Relaxed surfaces of RhRuGeTe3 (P21)

Miller indices refer to the conventional cell with roughly a = 6.3 Å, b = 6.3 Å, c = 6.3 Å, beta = 90.2°. A slab's termination, or an adsorbate's site, needn't be the most stable one. Unless it was free, the lattice is the bulk crystal's, which may come from another functional.

A (001) slab with OH added as an adsorbate (Ge4HORh4Ru4Te12), relaxed in r2SCAN with the first 12 atoms held:
26
Lattice="6.3457 0 0 0 6.4022 0 0 0 25.4012" pbc="T T F"
Te 4.434 5.054 6.012
Te 1.363 3.893 6.318
Rh 0.169 6.25 7.026
Te 2.608 0.821 7.399
Ge 5.928 2.153 7.603
Ru 3.641 3.278 7.817
Te 5.115 5.381 9.043
Ge 1.768 4.146 9.269
Ru 5.963 3.102 9.874
Rh 2.824 6.305 9.861
Te 3.583 2.353 10.518
Te 0.451 0.766 10.658
Te 0.379 3.857 12.307
Te 3.592 5.499 12.274
Rh 5.993 6.35 13.019
Ru 2.777 3.142 13.161
Ge 5.044 2.261 13.72
Te 1.942 0.854 13.923
Te 5.597 5.297 15.358
Ru 0.233 2.734 15.563
Ge 2.687 3.949 15.573
Rh 3.236 6.291 15.988
Te 0.974 0.594 16.922
Te 4.352 2.233 16.938
O 1.426 3.844 17.099
H 1.778 3.305 17.817

A (001) slab with O2H added as an adsorbate (Ge4HO2Rh4Ru4Te12), relaxed in r2SCAN with the first 12 atoms held:
27
Lattice="6.3457 0 0 0 6.4022 0 0 0 25.4012" pbc="T T F"
Te 4.434 5.054 6.012
Te 1.363 3.893 6.318
Rh 0.169 6.25 7.026
Te 2.608 0.821 7.399
Ge 5.928 2.153 7.603
Ru 3.641 3.278 7.817
Te 5.115 5.381 9.043
Ge 1.768 4.146 9.269
Ru 5.963 3.102 9.874
Rh 2.824 6.305 9.861
Te 3.583 2.353 10.518
Te 0.451 0.766 10.658
Te 0.36 3.883 12.341
Te 3.581 5.508 12.269
Ru 2.802 3.155 13.026
Rh 5.945 0.004 13.065
Te 1.94 0.838 13.81
Ge 5.127 2.373 13.906
Ge 2.132 3.964 15.249
Te 5.233 5.582 15.48
Rh 2.784 6.356 16.012
Ru 6.084 3.216 16.298
Te 3.734 2.361 16.803
Te 0.594 0.847 17.048
O 0.633 4.144 17.737
O 1.366 3.377 18.732
H 2.002 4.045 19.03
